Relaxed structures: amorphous Hf0.7Sc0.3O1.13N0.48 on GaN

The learned potential PET-MAD made the insulator by melting and quenching. DFT then relaxed each cell, the stacks only partly.

A periodic stack with two interfaces, and hydrogen caps where the channel is cut (Ga120H18Hf30N143O54Sc13), relaxed in r2SCAN:
378
Lattice="9.5674 5.5237 0 -9.5674 5.5237 0 0 0 44.7617" pbc="T T T"
Ga 6.347 5.512 0.023
Ga 9.517 5.519 0.041
Ga -1.612 2.794 0.067
Ga 1.573 2.756 0.101
Ga -6.408 5.519 0.09
Ga -3.174 5.542 0.115
N -3.188 1.84 0.63
N -4.788 4.609 0.636
N 1.605 4.617 0.625
N 4.751 4.613 0.638
N -3.215 7.389 0.641
N 0.032 7.368 0.622
N 3.18 7.375 0.624
N 1.57 10.119 0.625
N -0.031 1.845 0.673
N 3.177 1.838 0.652
N -1.573 4.637 0.652
N 7.938 4.602 0.67
Ga -0.005 1.839 2.618
Ga 3.194 1.845 2.607
Ga -4.785 4.599 2.607
Ga -1.582 4.612 2.61
Ga 1.598 4.617 2.581
Ga 4.773 4.605 2.584
Ga 7.965 4.601 2.604
Ga -3.193 7.379 2.593
Ga 0.011 7.366 2.569
Ga 3.18 7.363 2.57
Ga 6.376 7.361 2.595
Ga 1.587 10.115 2.593
N 0 0 3.237
N -4.784 2.762 3.237
N -1.595 2.762 3.237
N 1.595 2.762 3.237
N 4.784 2.762 3.237
N -6.378 5.524 3.237
N -3.189 5.524 3.237
N 0 5.524 3.237
N 3.189 5.524 3.237
N 6.378 5.524 3.237
N -1.595 8.286 3.237
N 1.595 8.286 3.237
Ga 0 0 5.194
Ga -4.784 2.762 5.194
Ga -1.595 2.762 5.194
Ga 1.595 2.762 5.194
Ga 4.784 2.762 5.194
Ga -6.378 5.524 5.194
Ga -3.189 5.524 5.194
Ga 0 5.524 5.194
Ga 3.189 5.524 5.194
Ga 6.378 5.524 5.194
Ga -1.595 8.286 5.194
Ga 1.595 8.286 5.194
N -3.189 1.841 5.834
N 0 1.841 5.834
N 3.189 1.841 5.834
N -7.973 4.603 5.834
N -4.784 4.603 5.834
N -1.595 4.603 5.834
N 1.595 4.603 5.834
N 4.784 4.603 5.834
N 7.973 4.603 5.834
N -3.189 7.365 5.834
N 0 7.365 5.834
N 3.189 7.365 5.834
Ga -3.189 1.841 7.792
Ga 0 1.841 7.792
Ga 3.189 1.841 7.792
Ga -7.973 4.603 7.792
Ga -4.784 4.603 7.792
Ga -1.595 4.603 7.792
Ga 1.595 4.603 7.792
Ga 4.784 4.603 7.792
Ga 7.973 4.603 7.792
Ga -3.189 7.365 7.792
Ga 0 7.365 7.792
Ga 3.189 7.365 7.792
N 0 0 8.432
N -4.784 2.762 8.432
N -1.595 2.762 8.432
N 1.595 2.762 8.432
N 4.784 2.762 8.432
N -6.378 5.524 8.432
N -3.189 5.524 8.432
N 0 5.524 8.432
N 3.189 5.524 8.432
N 6.378 5.524 8.432
N -1.595 8.286 8.432
N 1.595 8.286 8.432
Ga 0 0 10.389
Ga -4.784 2.762 10.389
Ga -1.595 2.762 10.389
Ga 1.595 2.762 10.389
Ga 4.784 2.762 10.389
Ga -6.378 5.524 10.389
Ga -3.189 5.524 10.389
Ga 0 5.524 10.389
Ga 3.189 5.524 10.389
Ga 6.378 5.524 10.389
Ga -1.595 8.286 10.389
Ga 1.595 8.286 10.389
N -3.189 1.841 11.029
N 0 1.841 11.029
N 3.189 1.841 11.029
N -7.973 4.603 11.029
N -4.784 4.603 11.029
N -1.595 4.603 11.029
N 1.595 4.603 11.029
N 4.784 4.603 11.029
N 7.973 4.603 11.029
N -3.189 7.365 11.029
N 0 7.365 11.029
N 3.189 7.365 11.029
H -3.189 1.841 12.049
H 0 1.841 12.049
H 3.189 1.841 12.049
H -7.973 4.603 12.049
H -1.595 4.603 12.049
H 4.784 4.603 12.049
H -3.189 7.365 12.049
H 0 7.365 12.049
H 3.189 7.365 12.049
H -3.189 1.841 16.009
H 0 1.841 16.009
H 3.189 1.841 16.009
H -7.973 4.603 16.009
H -1.595 4.603 16.009
H 4.784 4.603 16.009
H -3.189 7.365 16.009
H 0 7.365 16.009
H 3.189 7.365 16.009
N -3.189 1.841 17.029
N 0 1.841 17.029
N 3.189 1.841 17.029
N -7.973 4.603 17.029
N -4.784 4.603 17.029
N -1.595 4.603 17.029
N 1.595 4.603 17.029
N 4.784 4.603 17.029
N 7.973 4.603 17.029
N -3.189 7.365 17.029
N 0 7.365 17.029
N 3.189 7.365 17.029
Ga 0 0 17.669
Ga -4.784 2.762 17.669
Ga -1.595 2.762 17.669
Ga 1.595 2.762 17.669
Ga 4.784 2.762 17.669
Ga -6.378 5.524 17.669
Ga -3.189 5.524 17.669
Ga 0 5.524 17.669
Ga 3.189 5.524 17.669
Ga 6.378 5.524 17.669
Ga -1.595 8.286 17.669
Ga 1.595 8.286 17.669
N 0 0 19.626
N -4.784 2.762 19.626
N -1.595 2.762 19.626
N 1.595 2.762 19.626
N 4.784 2.762 19.626
N -6.378 5.524 19.626
N -3.189 5.524 19.626
N 0 5.524 19.626
N 3.189 5.524 19.626
N 6.378 5.524 19.626
N -1.595 8.286 19.626
N 1.595 8.286 19.626
Ga -3.189 1.841 20.266
Ga 0 1.841 20.266
Ga 3.189 1.841 20.266
Ga -7.973 4.603 20.266
Ga -4.784 4.603 20.266
Ga -1.595 4.603 20.266
Ga 1.595 4.603 20.266
Ga 4.784 4.603 20.266
Ga 7.973 4.603 20.266
Ga -3.189 7.365 20.266
Ga 0 7.365 20.266
Ga 3.189 7.365 20.266
N -3.189 1.841 22.223
N 0 1.841 22.223
N 3.189 1.841 22.223
N -7.973 4.603 22.223
N -4.784 4.603 22.223
N -1.595 4.603 22.223
N 1.595 4.603 22.223
N 4.784 4.603 22.223
N 7.973 4.603 22.223
N -3.189 7.365 22.223
N 0 7.365 22.223
N 3.189 7.365 22.223
Ga 0 0 22.863
Ga -4.784 2.762 22.863
Ga -1.595 2.762 22.863
Ga 1.595 2.762 22.863
Ga 4.784 2.762 22.863
Ga -6.378 5.524 22.863
Ga -3.189 5.524 22.863
Ga 0 5.524 22.863
Ga 3.189 5.524 22.863
Ga 6.378 5.524 22.863
Ga -1.595 8.286 22.863
Ga 1.595 8.286 22.863
N 0 0 24.82
N -4.784 2.762 24.82
N -1.595 2.762 24.82
N 1.595 2.762 24.82
N 4.784 2.762 24.82
N -6.378 5.524 24.82
N -3.189 5.524 24.82
N 0 5.524 24.82
N 3.189 5.524 24.82
N 6.378 5.524 24.82
N -1.595 8.286 24.82
N 1.595 8.286 24.82
Ga 4.792 4.605 25.448
Ga -3.185 1.845 25.481
Ga -0.002 1.841 25.472
Ga 3.187 1.84 25.457
Ga -4.777 4.6 25.473
Ga -1.6 4.597 25.476
Ga 1.595 4.601 25.457
Ga 7.975 4.603 25.492
Ga -3.186 7.358 25.47
Ga -0.004 7.37 25.473
Ga 3.193 7.375 25.489
Ga 1.593 10.126 25.477
N -3.159 1.837 27.418
N 0.014 1.831 27.417
N 3.185 1.84 27.391
N -4.762 4.598 27.394
N -1.587 4.575 27.413
N 1.601 4.594 27.4
N 4.812 4.615 27.371
N -3.177 7.347 27.412
N -0.022 7.374 27.44
N 1.599 10.115 27.422
N 3.186 7.381 27.459
N -1.581 10.119 27.48
Ga 1.599 2.749 28.03
Ga 4.788 2.767 28.021
Ga -6.337 5.52 28.014
Ga -0.004 5.492 28.021
Ga 3.203 5.515 27.993
Ga -1.566 2.743 28.084
Ga -4.752 2.787 28.147
Ga -9.53 5.54 28.123
Ga -3.18 5.494 28.117
Ga 6.374 5.538 28.051
Ga -1.632 8.273 28.063
Ga 1.582 8.281 28.067
O 3.369 5.35 29.817
O -6.416 5.384 29.834
O 0.019 5.682 29.834
O 1.585 2.824 29.91
N -4.786 8.272 29.875
N 0.086 0.086 30.032
N -4.49 2.705 29.981
O -1.399 2.783 29.963
N -3.137 5.476 29.994
O 6.449 5.527 29.961
O 1.291 8.349 29.985
O -1.756 8.282 30.146
Hf 3.26 3.612 30.888
Hf -7.784 4.731 30.939
Sc 4.801 6.47 30.936
Hf -0.077 7.197 30.945
Hf -3.022 3.658 30.986
Hf 8.012 4.883 31.009
Hf -3.594 7.144 30.975
Hf 0.151 2.228 31.336
O -1.192 0.945 32.241
O -7.996 6.28 32.222
N 3.812 5.067 32.332
O -1.096 3.724 32.383
O -0.115 9.042 32.361
O 1.687 3.292 32.514
O 2.756 9.09 32.478
O -3.913 4.895 32.569
N -5.005 7.677 32.59
N 5.691 7.66 32.6
O 6.823 4.458 32.709
N 0.716 6.313 32.709
O -2.037 6.915 32.73
Hf -5.021 3.506 33.44
Sc 2.703 1.706 33.523
Sc 5.015 4.002 33.54
Hf 2.252 5.131 33.596
Hf -0.869 5.205 33.611
Sc 6.991 6.553 33.735
Hf 1.418 8.134 33.653
Sc -1.715 8.677 33.797
Sc -3.849 6.493 33.991
N 2.84 6.933 34.487
O -5.598 5.706 34.551
O 3.292 3.759 34.928
O 5.599 5.566 34.92
O -2.413 5.234 34.969
O -3.391 8.351 34.967
O -0.348 7.565 35.065
N 0.597 4.633 35.205
O 8.461 4.975 35.208
O -1.902 2.18 35.36
N 1.815 9.328 35.379
O 1.835 1.509 35.473
O -4.669 3.272 35.499
Sc -6.684 5.428 36.13
Hf 3.357 7.7 36.235
Hf 0.009 9.248 36.19
Hf 1.762 3.325 36.341
Sc -2.872 3.814 36.284
Sc 5.274 4.49 36.416
Sc 0.111 6.054 36.681
Hf -1.287 0.978 36.816
O 4.272 6.278 37.432
O 1.798 6.996 37.527
O 3.552 3.798 37.642
O -1.445 5.058 37.597
O 6.901 5.079 37.588
N 0.281 2.13 37.675
O -4.024 4.882 37.74
O 2.946 9.247 37.721
O -0.59 7.825 37.887
N 0.087 10.339 37.935
O -2.361 2.363 37.963
O 1.097 4.65 38.083
O -6.429 6.465 38.128
O -3.332 7.845 38.24
Sc 1.244 0.733 38.843
Hf -0.641 3.594 38.766
Hf 2.956 5.549 38.769
Hf -1.89 9.256 38.849
Hf 1.201 8.525 38.908
Hf -2.71 5.979 38.981
Sc -5.246 7.99 39.022
Hf -5.455 4.665 39.111
Sc -3.337 2.063 39.749
N -2.464 4.01 40.013
O -7.35 4.473 39.994
O -5.096 3.083 40.234
N -4.586 6.302 40.163
O 1.788 6.91 40.196
O 3.108 3.91 40.328
O 4.46 6.138 40.288
N 6.378 3.957 40.429
O -1.395 6.398 40.504
N -0.257 9.152 40.489
O -1.724 1.1 40.635
O 0.085 3.672 40.713
O 1.253 1.128 40.795
Hf 4.825 4.479 41.655
Hf 3.466 7.447 41.72
Hf -0.313 1.815 41.842
Hf -1.7 4.704 41.774
Hf -0.034 7.426 41.786
Hf -1.722 9.985 41.839
Hf 1.675 4.378 41.916
Hf -8.066 4.795 41.866
Hf -4.783 6.415 42.145
N 0.094 5.517 42.743
N 3.196 5.561 42.732
N 1.724 8.376 42.677
N 4.606 2.735 42.798
O 6.254 5.281 42.923
O -6.434 5.514 42.907
N 9.434 5.587 42.894
O 4.754 8.184 42.941
N -1.425 8.301 42.904
O 1.352 2.805 43.003
O -1.569 3.01 42.958
O -3.184 5.513 42.955
Ga 1.613 8.286 44.642
Ga 4.754 2.796 44.697
Ga 0.029 5.544 44.686
Ga 3.193 5.552 44.672
Ga -1.591 8.278 44.753
Ga 4.785 8.279 44.75

A periodic stack with two interfaces, and hydrogen caps where the channel is cut (Ga120H18Hf30N143O54Sc13), relaxed in r2SCAN:
378
Lattice="9.5674 5.5237 0 -9.5674 5.5237 0 0 0 46.8613" pbc="T T T"
Ga -1.618 2.766 0.017
Ga 4.763 2.761 0.002
Ga 3.17 5.509 0.021
Ga -1.614 8.302 0.008
Ga -3.192 5.521 0.085
Ga 1.574 8.304 0.07
Ga 4.764 8.27 0.058
N -0.001 1.843 0.637
N 3.176 1.847 0.611
N -4.817 4.607 0.61
N 1.58 4.594 0.627
N 4.777 4.602 0.614
N -0.026 7.36 0.617
N -7.975 4.621 0.66
N -1.6 4.605 0.681
N 7.958 4.612 0.65
N 3.162 7.343 0.661
N -3.216 7.382 0.655
N 6.361 7.351 0.67
Ga 0.001 1.84 2.582
Ga 3.186 1.84 2.577
Ga -7.973 4.612 2.593
Ga -4.795 4.606 2.583
Ga -1.591 4.601 2.608
Ga 1.59 4.6 2.586
Ga 4.786 4.604 2.585
Ga 7.973 4.608 2.591
Ga -3.193 7.372 2.601
Ga -0.006 7.362 2.585
Ga 3.185 7.36 2.607
Ga 6.38 7.361 2.604
N 0 0 3.237
N -4.784 2.762 3.237
N -1.595 2.762 3.237
N 1.595 2.762 3.237
N 4.784 2.762 3.237
N -6.378 5.524 3.237
N -3.189 5.524 3.237
N 0 5.524 3.237
N 3.189 5.524 3.237
N 6.378 5.524 3.237
N -1.595 8.286 3.237
N 1.595 8.286 3.237
Ga 0 0 5.194
Ga -4.784 2.762 5.194
Ga -1.595 2.762 5.194
Ga 1.595 2.762 5.194
Ga 4.784 2.762 5.194
Ga -6.378 5.524 5.194
Ga -3.189 5.524 5.194
Ga 0 5.524 5.194
Ga 3.189 5.524 5.194
Ga 6.378 5.524 5.194
Ga -1.595 8.286 5.194
Ga 1.595 8.286 5.194
N -3.189 1.841 5.834
N 0 1.841 5.834
N 3.189 1.841 5.834
N -7.973 4.603 5.834
N -4.784 4.603 5.834
N -1.595 4.603 5.834
N 1.595 4.603 5.834
N 4.784 4.603 5.834
N 7.973 4.603 5.834
N -3.189 7.365 5.834
N 0 7.365 5.834
N 3.189 7.365 5.834
Ga -3.189 1.841 7.792
Ga 0 1.841 7.792
Ga 3.189 1.841 7.792
Ga -7.973 4.603 7.792
Ga -4.784 4.603 7.792
Ga -1.595 4.603 7.792
Ga 1.595 4.603 7.792
Ga 4.784 4.603 7.792
Ga 7.973 4.603 7.792
Ga -3.189 7.365 7.792
Ga 0 7.365 7.792
Ga 3.189 7.365 7.792
N 0 0 8.432
N -4.784 2.762 8.432
N -1.595 2.762 8.432
N 1.595 2.762 8.432
N 4.784 2.762 8.432
N -6.378 5.524 8.432
N -3.189 5.524 8.432
N 0 5.524 8.432
N 3.189 5.524 8.432
N 6.378 5.524 8.432
N -1.595 8.286 8.432
N 1.595 8.286 8.432
Ga 0 0 10.389
Ga -4.784 2.762 10.389
Ga -1.595 2.762 10.389
Ga 1.595 2.762 10.389
Ga 4.784 2.762 10.389
Ga -6.378 5.524 10.389
Ga -3.189 5.524 10.389
Ga 0 5.524 10.389
Ga 3.189 5.524 10.389
Ga 6.378 5.524 10.389
Ga -1.595 8.286 10.389
Ga 1.595 8.286 10.389
N -3.189 1.841 11.029
N 0 1.841 11.029
N 3.189 1.841 11.029
N -7.973 4.603 11.029
N -4.784 4.603 11.029
N -1.595 4.603 11.029
N 1.595 4.603 11.029
N 4.784 4.603 11.029
N 7.973 4.603 11.029
N -3.189 7.365 11.029
N 0 7.365 11.029
N 3.189 7.365 11.029
H -3.189 1.841 12.049
H 0 1.841 12.049
H 3.189 1.841 12.049
H -7.973 4.603 12.049
H -1.595 4.603 12.049
H 4.784 4.603 12.049
H -3.189 7.365 12.049
H 0 7.365 12.049
H 3.189 7.365 12.049
H -3.189 1.841 16.009
H 0 1.841 16.009
H 3.189 1.841 16.009
H -7.973 4.603 16.009
H -1.595 4.603 16.009
H 4.784 4.603 16.009
H -3.189 7.365 16.009
H 0 7.365 16.009
H 3.189 7.365 16.009
N -3.189 1.841 17.029
N 0 1.841 17.029
N 3.189 1.841 17.029
N -7.973 4.603 17.029
N -4.784 4.603 17.029
N -1.595 4.603 17.029
N 1.595 4.603 17.029
N 4.784 4.603 17.029
N 7.973 4.603 17.029
N -3.189 7.365 17.029
N 0 7.365 17.029
N 3.189 7.365 17.029
Ga 0 0 17.669
Ga -4.784 2.762 17.669
Ga -1.595 2.762 17.669
Ga 1.595 2.762 17.669
Ga 4.784 2.762 17.669
Ga -6.378 5.524 17.669
Ga -3.189 5.524 17.669
Ga 0 5.524 17.669
Ga 3.189 5.524 17.669
Ga 6.378 5.524 17.669
Ga -1.595 8.286 17.669
Ga 1.595 8.286 17.669
N 0 0 19.626
N -4.784 2.762 19.626
N -1.595 2.762 19.626
N 1.595 2.762 19.626
N 4.784 2.762 19.626
N -6.378 5.524 19.626
N -3.189 5.524 19.626
N 0 5.524 19.626
N 3.189 5.524 19.626
N 6.378 5.524 19.626
N -1.595 8.286 19.626
N 1.595 8.286 19.626
Ga -3.189 1.841 20.266
Ga 0 1.841 20.266
Ga 3.189 1.841 20.266
Ga -7.973 4.603 20.266
Ga -4.784 4.603 20.266
Ga -1.595 4.603 20.266
Ga 1.595 4.603 20.266
Ga 4.784 4.603 20.266
Ga 7.973 4.603 20.266
Ga -3.189 7.365 20.266
Ga 0 7.365 20.266
Ga 3.189 7.365 20.266
N -3.189 1.841 22.223
N 0 1.841 22.223
N 3.189 1.841 22.223
N -7.973 4.603 22.223
N -4.784 4.603 22.223
N -1.595 4.603 22.223
N 1.595 4.603 22.223
N 4.784 4.603 22.223
N 7.973 4.603 22.223
N -3.189 7.365 22.223
N 0 7.365 22.223
N 3.189 7.365 22.223
Ga 0 0 22.863
Ga -4.784 2.762 22.863
Ga -1.595 2.762 22.863
Ga 1.595 2.762 22.863
Ga 4.784 2.762 22.863
Ga -6.378 5.524 22.863
Ga -3.189 5.524 22.863
Ga 0 5.524 22.863
Ga 3.189 5.524 22.863
Ga 6.378 5.524 22.863
Ga -1.595 8.286 22.863
Ga 1.595 8.286 22.863
N 0 0 24.82
N -4.784 2.762 24.82
N -1.595 2.762 24.82
N 1.595 2.762 24.82
N 4.784 2.762 24.82
N -6.378 5.524 24.82
N -3.189 5.524 24.82
N 0 5.524 24.82
N 3.189 5.524 24.82
N 6.378 5.524 24.82
N -1.595 8.286 24.82
N 1.595 8.286 24.82
Ga -3.177 1.837 25.443
Ga -4.784 4.613 25.444
Ga 0.012 1.843 25.477
Ga 3.189 1.853 25.482
Ga -7.974 4.609 25.466
Ga -1.585 4.602 25.481
Ga 1.593 4.594 25.483
Ga 4.785 4.595 25.472
Ga 7.976 4.604 25.486
Ga -3.195 7.375 25.464
Ga -0.002 7.361 25.461
Ga 3.185 7.361 25.46
N -3.151 1.834 27.386
N 0.033 1.849 27.409
N 3.198 1.873 27.408
N -7.977 4.608 27.403
N -4.753 4.612 27.378
N 1.605 4.596 27.435
N 4.794 4.594 27.415
N -3.181 7.385 27.404
N 0.004 7.356 27.406
N 3.197 7.365 27.439
N -1.553 4.604 27.459
N -1.593 10.122 27.46
Ga -4.74 2.77 27.909
Ga -1.549 2.744 28.045
Ga 3.203 5.494 28.034
Ga 6.374 5.522 28.045
Ga -3.158 5.55 27.996
Ga -1.585 8.274 28.045
Ga 1.575 8.312 28.014
Ga 0.015 0.012 28.1
Ga 0.042 5.531 28.099
Ga -6.386 5.551 28.056
Ga -4.781 8.271 28.138
Ga 1.616 2.748 28.153
O -4.663 2.781 29.823
O -0.02 0.155 29.89
O -1.612 2.539 29.894
O 3.234 5.505 29.926
N -6.217 5.605 29.873
O -3.175 5.654 29.851
O 6.113 5.706 29.894
O -1.499 8.004 29.907
O 1.522 8.15 29.873
N 4.898 2.836 30.034
O 0.282 5.646 29.965
N 1.58 2.789 30.066
Sc 3.183 7.464 30.723
Hf -4.748 4.722 30.776
Hf -3.052 1.855 31.026
Hf 4.836 4.543 31.099
Sc -6.353 7.219 31.114
Hf -3.104 7.338 31.148
Hf 0 7.385 31.119
Hf 0.157 1.61 31.156
Hf 1.44 4.457 31.212
O -6.155 3.62 32.019
O -4.624 6.322 32.019
O -3.308 3.554 32.13
O 1.796 6.589 32.125
O 4.676 6.607 32.071
O -3.049 9.226 32.116
O -0.092 3.658 32.206
O 7.91 6.411 32.184
O -1.505 6.471 32.207
N -7.888 6.395 32.294
N 3.226 4.19 32.439
O 0.079 9.035 32.351
Hf -7.813 4.565 33.018
Hf 8.054 4.683 33.143
Sc -1.702 4.508 33.384
Hf 3.189 5.932 33.493
Sc -4.786 3.385 33.614
O 0.18 10.657 34.324
O -3.734 4.856 34.48
O -2.074 2.585 34.667
N -6.611 3.998 34.697
O 6.921 4.966 34.685
N 4.533 7.12 34.816
O -0.697 4.965 35.023
O 1.997 6.323 35.091
Hf 6.418 6.687 35.452
Hf 2.977 7.978 35.992
Hf -8.653 5.637 36.163
Sc -1.065 3.407 36.327
Hf -4.622 4.999 36.278
Sc 0.381 6.008 36.401
O -6.864 5.28 37.004
N 0.158 1.727 37.124
N -2.759 4.383 37.179
N -0.35 10.106 37.203
O -5.23 3.271 37.342
O 1.473 7.66 37.327
O 0.405 4.384 37.459
N 6.745 6.97 37.459
O -1.096 7.086 37.535
N -4.492 6.325 37.809
Hf 8.309 6.035 38.36
Hf 0.059 8.565 38.426
Hf -2.54 6.045 38.459
Hf -3.575 3.076 38.552
Hf 1.024 2.776 38.831
Hf -6.134 5.516 38.867
O -1.437 9.884 39.637
N 2.261 1.355 39.676
O 1.497 9.572 39.806
N -0.408 1.74 39.92
O 1.833 4.317 39.905
N -2.176 4.438 39.93
N -4.943 4.378 40.183
O -3.051 7.103 40.217
O -0.253 7.505 40.238
O -3.345 1.938 40.297
O 3.094 7.126 40.388
Sc -8.673 5.834 40.816
Sc -1.814 8.521 41.032
Hf -1.699 2.888 41.118
Hf 2.856 5.254 41.189
Hf -3.55 5.471 41.349
Hf 1.322 8.144 41.347
Hf 4.511 8.207 41.37
N 0.023 9.382 42.434
O 1.635 6.215 42.484
N -3.238 3.584 42.568
N 2.884 8.869 42.621
O 1.507 0.894 42.748
O -0.215 3.569 42.747
N 3.173 3.809 42.695
O -2.033 6.289 42.682
N 4.682 6.438 42.736
O -4.709 6.587 42.732
O -1.628 1.052 42.82
O -3.124 9.141 42.773
Sc -6.369 7.325 43.581
Hf 4.762 4.622 43.687
Sc 1.45 4.576 43.817
Hf 1.626 10.044 43.847
Sc -1.489 10.069 43.801
Hf -3.281 1.946 43.887
Sc -1.647 4.644 43.934
Hf -0.108 1.804 43.993
Hf -3.181 7.307 43.961
Sc 3.094 7.342 44.04
O 1.554 2.758 44.928
O 4.728 2.761 44.947
O -6.576 5.679 44.942
N -0.019 11 44.949
N -1.683 2.745 45.007
O -0.005 5.332 45.003
O 3.137 5.416 44.987
O 6.316 5.504 44.96
O -1.814 8.413 45.036
O -3.015 5.674 45.124
O 4.731 8.016 45.095
O 1.727 8.419 45.101
Ga 1.579 2.757 46.845
Ga -6.407 5.533 46.784
Ga -0.025 5.513 46.84
Ga -0.01 11.037 46.83
Ga 6.38 5.527 46.854
